Relaxed point defects in Zr3GeN2 (P63/mmc)

Each is one defect in a periodic cell, named by the atoms that it adds and removes. Nearby atoms may have rearranged, and its site needn't be the most stable one. Unless it was free, the lattice is the bulk crystal's, which may come from another functional.

One interstitial He atom (Ge14HeN28Zr42), relaxed in r2SCAN with the lattice free:
85
Lattice="6.4778 5.6099 0 1.6194 -8.4149 0 0 0 -19.253" pbc="T T T"
Zr 1.62 -8.402 -19.237
Zr 3.234 -5.607 -19.237
Zr 1.622 -2.79 -19.244
Zr 4.851 -2.802 -19.244
Zr 3.247 0 -19.244
Zr 6.485 0.003 -19.237
Zr 4.859 2.811 -19.247
N 1.619 -4.667 -17.943
N 4.856 -4.673 -17.934
N 3.24 -1.864 -17.926
N 6.478 -1.866 -17.943
N 1.623 0.942 -17.943
N 4.865 0.941 -17.934
N 6.477 3.751 -17.934
Zr 1.62 -6.539 -16.604
Zr 3.233 -3.735 -16.61
Zr 6.481 -3.734 -16.607
Zr 1.623 -0.922 -16.61
Zr 4.863 -0.934 -16.61
Zr 3.239 1.878 -16.607
Zr 6.478 1.874 -16.607
Ge 3.239 -5.59 -14.446
Ge 1.617 -2.797 -14.447
Ge 4.859 -2.803 -14.447
Ge 0.013 0 -14.446
Ge 3.244 0.008 -14.447
Ge 6.468 -0.002 -14.446
Ge 4.859 2.811 -14.447
Zr 1.62 -6.539 -12.277
Zr 3.237 -3.731 -12.28
Zr 6.476 -3.735 -12.284
Zr 1.625 -0.928 -12.28
Zr 4.858 -0.933 -12.28
Zr 3.242 1.875 -12.284
Zr 6.479 1.879 -12.284
N 4.854 -4.668 -10.952
N 4.861 0.937 -10.952
N 6.482 3.75 -10.952
N 1.62 -4.674 -10.946
N 3.24 -1.864 -10.943
N 6.483 -1.862 -10.946
N 1.617 0.944 -10.946
Zr 1.623 -2.807 -9.653
Zr 4.866 -2.792 -9.653
Zr 3.231 0.009 -9.653
Zr 4.859 2.811 -9.667
Zr 1.624 -8.407 -9.639
Zr 3.237 -5.601 -9.639
Zr 6.478 0.002 -9.639
N 6.496 -3.717 -8.353
N 3.217 1.883 -8.353
N 6.485 1.853 -8.353
N 1.62 -6.539 -8.325
N 3.232 -3.733 -8.333
N 1.625 -0.922 -8.333
N 4.862 -0.936 -8.333
Zr 4.886 -4.65 -7.052
Zr 4.83 0.955 -7.052
Zr 6.482 3.714 -7.052
Zr 1.606 -4.681 -6.956
Zr 3.24 -1.864 -6.992
Zr 6.497 -1.87 -6.956
Zr 1.617 0.96 -6.956
Ge 3.418 -5.322 -4.859
Ge 0.156 -0.288 -4.859
Ge 6.146 0.019 -4.859
Ge 1.599 -2.821 -4.826
Ge 4.89 -2.806 -4.826
Ge 3.231 0.036 -4.826
Ge 4.859 2.811 -4.829
He 1.62 -6.539 -3.774
Zr 3.24 -1.864 -2.651
Zr 4.867 -4.656 -2.603
Zr 1.615 -4.589 -2.637
Zr 6.413 -1.908 -2.637
Zr 1.692 0.906 -2.637
Zr 4.844 0.942 -2.603
Zr 6.486 3.733 -2.603
N 1.62 -6.539 -1.352
N 3.227 -3.743 -1.292
N 6.492 -3.722 -1.283
N 1.619 -0.913 -1.292
N 4.874 -0.935 -1.292
N 3.223 1.882 -1.283
N 6.482 1.859 -1.283

One interstitial H atom (Ge14HN28Zr42), relaxed in r2SCAN with the lattice free:
85
Lattice="6.4649 5.5988 0 1.6162 -8.3982 0 0 0 -19.2673" pbc="T T T"
Zr 3.236 -5.589 -19.257
Zr 0.003 0.002 -19.257
Zr 6.461 0.007 -19.257
N 1.617 -4.66 -17.963
N 4.855 -4.656 -17.963
N 3.233 -1.86 -17.963
N 6.466 -1.86 -17.963
N 1.617 0.94 -17.963
N 4.844 0.942 -17.963
N 6.466 3.733 -17.963
Zr 1.617 -6.526 -16.629
Zr 3.232 -3.725 -16.63
Zr 6.465 -3.727 -16.632
Zr 1.619 -0.927 -16.63
Zr 4.849 -0.929 -16.63
Zr 3.235 1.872 -16.632
Zr 6.465 1.874 -16.632
Ge 1.62 -8.394 -14.46
Ge 3.234 -5.589 -14.46
Ge 1.619 -2.801 -14.461
Ge 4.856 -2.787 -14.461
Ge 3.225 0.009 -14.461
Ge 6.463 0.005 -14.46
Ge 4.85 2.806 -14.463
Zr 1.617 -6.526 -12.287
Zr 3.233 -3.725 -12.292
Zr 6.467 -3.728 -12.293
Zr 1.618 -0.927 -12.292
Zr 4.849 -0.928 -12.292
Zr 3.234 1.874 -12.293
Zr 6.464 1.873 -12.293
N 1.618 -4.662 -10.955
N 4.848 -4.658 -10.958
N 3.233 -1.86 -10.953
N 6.468 -1.858 -10.955
N 1.615 0.94 -10.955
N 4.85 0.937 -10.958
N 6.468 3.74 -10.958
Zr 1.618 -2.798 -9.657
Zr 4.854 -2.789 -9.657
Zr 3.228 0.008 -9.657
Zr 4.85 2.806 -9.664
Zr 1.618 -8.392 -9.648
Zr 3.233 -5.592 -9.648
Zr 6.466 0.006 -9.648
N 6.476 -3.716 -8.352
N 3.219 1.876 -8.352
N 6.47 1.858 -8.352
N 1.617 -6.526 -8.337
N 3.232 -3.725 -8.342
N 1.619 -0.926 -8.342
N 4.849 -0.929 -8.342
Zr 1.613 -4.668 -6.979
Zr 4.87 -4.646 -7.035
Zr 3.233 -1.86 -6.997
Zr 6.476 -1.859 -6.979
Zr 1.611 0.947 -6.979
Zr 4.828 0.95 -7.035
Zr 6.467 3.715 -7.035
Ge 3.354 -5.472 -4.856
Ge 0.045 -0.159 -4.856
Ge 6.301 0.051 -4.856
Ge 1.616 -2.807 -4.831
Ge 4.863 -2.787 -4.831
Ge 3.222 0.015 -4.831
Ge 4.85 2.806 -4.833
H 1.617 -6.526 -3.626
Zr 1.615 -4.685 -2.674
Zr 3.233 -1.86 -2.661
Zr 6.49 -1.849 -2.674
Zr 1.596 0.955 -2.674
Zr 4.857 -4.657 -2.636
Zr 4.844 0.945 -2.636
Zr 6.464 3.731 -2.636
N 3.224 -3.729 -1.319
N 6.47 -3.71 -1.311
N 1.62 -0.918 -1.319
N 4.856 -0.934 -1.319
N 3.218 1.868 -1.31
N 6.478 1.861 -1.31
N 1.617 -6.526 -1.239
Zr 1.619 -2.797 -0.004
Zr 4.852 -2.79 -0.004
Zr 3.229 0.006 -0.004
Zr 4.85 2.806 -0.002

One interstitial C atom (CGe14N28Zr42), relaxed in r2SCAN with the lattice free:
85
Lattice="6.487 5.6179 0 1.6217 -8.4268 0 0 0 -19.2078" pbc="T T T"
Zr 4.866 -2.819 -19.197
N 1.62 -4.692 -17.9
N 4.87 -4.694 -17.906
N 3.24 -1.885 -17.906
N 6.488 -1.878 -17.906
N 1.623 0.927 -17.904
N 4.867 0.929 -17.9
N 6.49 3.733 -17.9
Zr 1.622 -6.565 -16.568
Zr 3.246 -3.755 -16.565
Zr 6.487 -3.754 -16.565
Zr 1.624 -0.946 -16.568
Zr 4.866 -0.947 -16.565
Zr 3.244 1.864 -16.568
Zr 6.488 1.863 -16.564
Ge 3.237 -5.636 -14.41
Ge 1.628 -2.833 -14.41
Ge 4.866 -2.819 -14.41
Ge 0.012 -0.012 -14.41
Ge 3.241 0.001 -14.41
Ge 6.473 -0.007 -14.41
Ge 4.876 2.811 -14.41
Zr 1.622 -6.565 -12.252
Zr 3.246 -3.755 -12.255
Zr 6.487 -3.754 -12.255
Zr 1.624 -0.946 -12.252
Zr 4.866 -0.947 -12.255
Zr 3.244 1.864 -12.252
Zr 6.488 1.863 -12.256
N 1.62 -4.692 -10.92
N 4.87 -4.694 -10.915
N 3.24 -1.885 -10.915
N 6.488 -1.878 -10.915
N 1.623 0.927 -10.916
N 4.867 0.929 -10.92
N 6.49 3.733 -10.92
Zr 3.244 -5.623 -9.614
Zr 1.621 -2.821 -9.605
Zr 4.866 -2.819 -9.624
Zr 3.248 -0.012 -9.614
Zr 6.487 -0.007 -9.605
Zr 4.869 2.799 -9.605
Zr 6.484 5.606 -9.614
N 1.625 -6.559 -8.321
N 3.245 -3.762 -8.322
N 6.494 -3.751 -8.322
N 1.617 -0.946 -8.321
N 4.86 -0.943 -8.322
N 3.247 1.858 -8.321
N 6.488 1.863 -8.318
Zr 1.619 -4.668 -6.975
Zr 4.881 -4.675 -6.987
Zr 3.251 -1.903 -6.987
Zr 6.467 -1.878 -6.987
Zr 1.623 0.927 -6.965
Zr 4.888 0.918 -6.975
Zr 6.47 3.721 -6.975
Ge 3.254 -5.525 -4.806
Ge 8.016 -2.862 -4.806
Ge 4.866 -2.819 -4.806
Ge 1.609 -2.676 -4.806
Ge 3.329 -0.069 -4.806
Ge 6.618 -0.069 -4.806
C 1.623 0.927 -4.806
Ge 4.75 2.716 -4.806
Zr 1.619 -4.668 -2.638
Zr 4.881 -4.675 -2.626
Zr 3.251 -1.903 -2.626
Zr 6.467 -1.878 -2.626
Zr 1.623 0.927 -2.647
Zr 4.888 0.918 -2.638
Zr 6.47 3.721 -2.638
N 1.625 -6.559 -1.292
N 3.245 -3.762 -1.291
N 6.494 -3.751 -1.291
N 1.617 -0.946 -1.292
N 4.86 -0.943 -1.291
N 3.247 1.858 -1.292
N 6.488 1.863 -1.295
Zr 3.244 -5.623 0.002
Zr 1.621 -2.821 -0.007
Zr 3.248 -0.012 0.002
Zr 6.487 -0.007 -0.007
Zr 4.869 2.799 -0.007
Zr 6.484 5.606 0.002

One interstitial B atom (BGe14N28Zr42), relaxed in r2SCAN with the lattice free:
85
Lattice="6.4949 5.6247 0 1.6237 -8.4371 0 0 0 -19.0866" pbc="T T T"
Zr 3.247 -5.631 -19.068
Zr 4.872 -2.822 -19.074
Zr 3.252 -0.01 -19.068
Zr 6.494 5.612 -19.068
N 1.627 -4.712 -17.766
N 4.86 -4.724 -17.784
N 3.231 -1.861 -17.784
N 6.525 -1.881 -17.784
N 1.625 0.928 -17.763
N 4.858 0.933 -17.766
N 6.508 3.749 -17.766
Zr 6.47 -3.773 -16.477
Zr 3.25 -3.73 -16.477
Zr 4.897 -0.963 -16.477
Zr 6.496 1.865 -16.483
Zr 1.652 -6.587 -16.379
Zr 1.624 -0.916 -16.379
Zr 3.222 1.849 -16.379
Ge 3.254 -5.408 -14.316
Ge 7.921 -2.93 -14.316
Ge 1.574 -2.797 -14.316
Ge 4.872 -2.822 -14.316
Ge 3.441 -0.128 -14.316
Ge 6.543 0.022 -14.316
B 1.625 0.928 -14.316
Ge 4.876 2.746 -14.316
Zr 1.652 -6.587 -12.252
Zr 1.624 -0.916 -12.252
Zr 3.222 1.849 -12.252
Zr 6.47 -3.773 -12.154
Zr 3.25 -3.73 -12.154
Zr 4.897 -0.963 -12.154
Zr 6.496 1.865 -12.149
N 1.627 -4.712 -10.866
N 1.625 0.928 -10.868
N 4.858 0.933 -10.866
N 6.508 3.749 -10.866
N 4.86 -4.724 -10.847
N 3.231 -1.861 -10.847
N 6.525 -1.881 -10.847
Zr 3.247 -5.631 -9.564
Zr 4.872 -2.822 -9.558
Zr 3.252 -0.01 -9.564
Zr 6.494 5.612 -9.564
Zr 1.627 -2.814 -9.545
Zr 6.502 -0.015 -9.545
Zr 4.864 2.8 -9.545
N 1.628 -6.574 -8.256
N 3.249 -3.757 -8.252
N 6.493 -3.76 -8.252
N 1.625 -0.944 -8.256
N 4.874 -0.949 -8.252
N 3.245 1.864 -8.256
N 6.496 1.865 -8.257
Zr 1.621 -4.697 -6.927
Zr 4.871 -4.697 -6.93
Zr 3.249 -1.884 -6.93
Zr 6.496 -1.886 -6.93
Zr 1.625 0.928 -6.933
Zr 4.874 0.931 -6.927
Zr 6.498 3.737 -6.927
Ge 3.24 -5.637 -4.772
Ge 1.632 -2.811 -4.772
Ge 4.872 -2.822 -4.772
Ge 0.008 -0.016 -4.772
Ge 3.251 -0.001 -4.772
Ge 6.501 -0.022 -4.772
Ge 4.859 2.804 -4.772
Zr 1.621 -4.697 -2.618
Zr 4.871 -4.697 -2.615
Zr 3.249 -1.884 -2.615
Zr 6.496 -1.886 -2.615
Zr 1.625 0.928 -2.612
Zr 4.874 0.931 -2.618
Zr 6.498 3.737 -2.618
N 1.628 -6.574 -1.289
N 3.249 -3.757 -1.293
N 6.493 -3.76 -1.293
N 1.625 -0.944 -1.289
N 4.874 -0.949 -1.293
N 3.245 1.864 -1.289
N 6.496 1.865 -1.287
Zr 1.627 -2.814 0.001
Zr 6.502 -0.015 0.001
Zr 4.864 2.8 0.001

One interstitial F atom (FGe14N28Zr42), relaxed in r2SCAN with the lattice free:
85
Lattice="6.4858 5.6169 0 1.6215 -8.4253 0 0 0 -19.2486" pbc="T T T"
Zr 3.243 -5.624 -19.245
Zr 1.617 -2.805 -19.235
Zr 4.862 -2.812 -19.206
Zr 8.106 -2.808 -19.245
Zr 3.236 -0.005 -19.245
Zr 6.491 -0.006 -19.235
Zr 4.857 2.799 -19.235
N 1.622 -4.681 -17.933
N 4.862 -4.688 -17.93
N 3.237 -1.875 -17.93
N 6.486 -1.874 -17.93
N 1.619 0.932 -17.924
N 4.863 0.928 -17.933
N 6.479 3.742 -17.933
Zr 1.614 -6.558 -16.6
Zr 3.238 -3.752 -16.6
Zr 6.488 -3.749 -16.6
Zr 1.622 -0.944 -16.6
Zr 4.86 -0.935 -16.6
Zr 3.242 1.873 -16.6
Zr 6.483 1.869 -16.604
Ge 1.622 -8.424 -14.441
Ge 3.244 -5.626 -14.441
Ge 1.616 -2.826 -14.441
Ge 4.862 -2.812 -14.441
Ge 3.234 -0.004 -14.441
Ge 6.473 0.006 -14.441
Ge 4.875 2.809 -14.441
Zr 1.614 -6.558 -12.282
Zr 3.238 -3.752 -12.282
Zr 6.488 -3.749 -12.282
Zr 1.622 -0.944 -12.282
Zr 4.86 -0.935 -12.282
Zr 3.242 1.873 -12.282
Zr 6.483 1.869 -12.278
N 4.862 -4.688 -10.951
N 3.237 -1.875 -10.951
N 6.486 -1.874 -10.951
N 1.619 0.932 -10.957
N 1.622 -4.681 -10.949
N 4.863 0.928 -10.949
N 6.479 3.742 -10.949
Zr 4.862 -2.812 -9.675
Zr 3.243 -5.624 -9.637
Zr 1.617 -2.805 -9.646
Zr 8.106 -2.808 -9.637
Zr 3.236 -0.005 -9.637
Zr 6.491 -0.006 -9.646
Zr 4.857 2.799 -9.646
N 3.253 -3.754 -8.356
N 6.482 -3.734 -8.356
N 4.851 -0.948 -8.356
N 6.483 1.869 -8.365
N 1.641 -6.572 -8.329
N 1.621 -0.913 -8.329
N 3.216 1.857 -8.329
Zr 1.606 -4.671 -7.026
Zr 4.893 -4.677 -7.013
Zr 3.231 -1.906 -7.013
Zr 6.462 -1.853 -7.013
Zr 1.619 0.932 -6.975
Zr 4.88 0.937 -7.026
Zr 6.479 3.723 -7.026
Ge 3.238 -4.963 -4.816
Ge 7.537 -3.143 -4.816
Ge 4.862 -2.812 -4.816
Ge 1.524 -2.652 -4.816
Ge 3.811 -0.33 -4.816
Ge 6.669 -0.002 -4.816
F 1.619 0.932 -4.816
Ge 4.771 2.643 -4.816
Zr 1.619 0.932 -2.658
Zr 1.606 -4.671 -2.607
Zr 4.893 -4.677 -2.62
Zr 3.231 -1.906 -2.62
Zr 6.462 -1.853 -2.62
Zr 4.88 0.937 -2.607
Zr 6.479 3.723 -2.607
N 1.641 -6.572 -1.303
N 3.253 -3.754 -1.277
N 6.482 -3.734 -1.277
N 1.621 -0.913 -1.303
N 4.851 -0.948 -1.277
N 3.216 1.857 -1.303
N 6.483 1.869 -1.268

One interstitial P atom (Ge14N28PZr42), relaxed in r2SCAN with the lattice free:
85
Lattice="8.1207 -2.7921 0 1.6048 -8.4321 0 0 0 -19.2321" pbc="T T T"
N 8.133 -10.287 -17.966
N 6.467 -7.462 -17.959
N 1.65 -4.671 -17.961
N 4.85 -4.668 -17.97
N 8.156 -4.651 -17.952
N 3.24 -1.827 -17.98
N 3.246 -7.464 -17.945
Zr 6.531 -9.332 -16.697
Zr 8.133 -6.558 -16.666
Zr 6.525 -3.755 -16.686
Zr 1.628 -6.554 -16.567
Zr 4.873 -6.483 -16.569
Zr 3.253 -3.664 -16.624
Zr 1.675 -0.882 -16.531
Ge 7.944 -8.627 -14.425
P 3.527 -7.493 -14.425
Ge 6.571 -6.128 -14.425
Ge 2.421 -5.033 -14.425
Ge 4.942 -3.779 -14.425
Ge 7.727 -2.777 -14.425
Ge 1.096 -2.589 -14.425
Ge 3.511 -1.431 -14.425
Zr 1.628 -6.554 -12.282
Zr 4.873 -6.483 -12.281
Zr 1.675 -0.882 -12.318
Zr 6.531 -9.332 -12.152
Zr 8.133 -6.558 -12.184
Zr 6.525 -3.755 -12.164
Zr 3.253 -3.664 -12.226
N 8.133 -10.287 -10.883
N 3.246 -7.464 -10.904
N 6.467 -7.462 -10.891
N 1.65 -4.671 -10.889
N 4.85 -4.668 -10.88
N 8.156 -4.651 -10.898
N 3.24 -1.827 -10.869
Zr 1.616 -8.416 -9.583
Zr 4.865 -8.401 -9.598
Zr 8.125 -8.406 -9.569
Zr 3.248 -5.592 -9.592
Zr 6.494 -5.606 -9.576
Zr 1.63 -2.778 -9.572
Zr 4.882 -2.789 -9.581
N 6.49 -9.337 -8.282
N 1.627 -6.542 -8.288
N 4.87 -6.529 -8.287
N 8.126 -6.526 -8.281
N 3.252 -3.724 -8.285
N 6.508 -3.719 -8.282
N 1.637 -0.913 -8.289
Zr 8.118 -10.272 -6.959
Zr 3.25 -7.476 -6.972
Zr 6.499 -7.462 -6.962
Zr 1.628 -4.669 -6.961
Zr 4.884 -4.651 -6.966
Zr 8.132 -4.65 -6.962
Zr 3.265 -1.849 -6.965
Ge 1.633 -8.415 -4.809
Ge 4.872 -8.393 -4.809
Ge 8.121 -8.413 -4.809
Ge 3.251 -5.585 -4.809
Ge 6.514 -5.584 -4.809
Ge 1.639 -2.786 -4.809
Ge 4.889 -2.78 -4.809
Zr 8.118 -10.272 -2.658
Zr 6.499 -7.462 -2.655
Zr 1.628 -4.669 -2.656
Zr 4.884 -4.651 -2.651
Zr 8.132 -4.65 -2.656
Zr 3.265 -1.849 -2.652
Zr 3.25 -7.476 -2.645
N 6.49 -9.337 -1.336
N 1.627 -6.542 -1.33
N 4.87 -6.529 -1.331
N 8.126 -6.526 -1.336
N 3.252 -3.724 -1.332
N 6.508 -3.719 -1.335
N 1.637 -0.913 -1.328
Zr 1.616 -8.416 -0.035
Zr 4.865 -8.401 -0.019
Zr 8.125 -8.406 -0.048
Zr 3.248 -5.592 -0.026
Zr 6.494 -5.606 -0.042
Zr 1.63 -2.778 -0.045
Zr 4.882 -2.789 -0.036
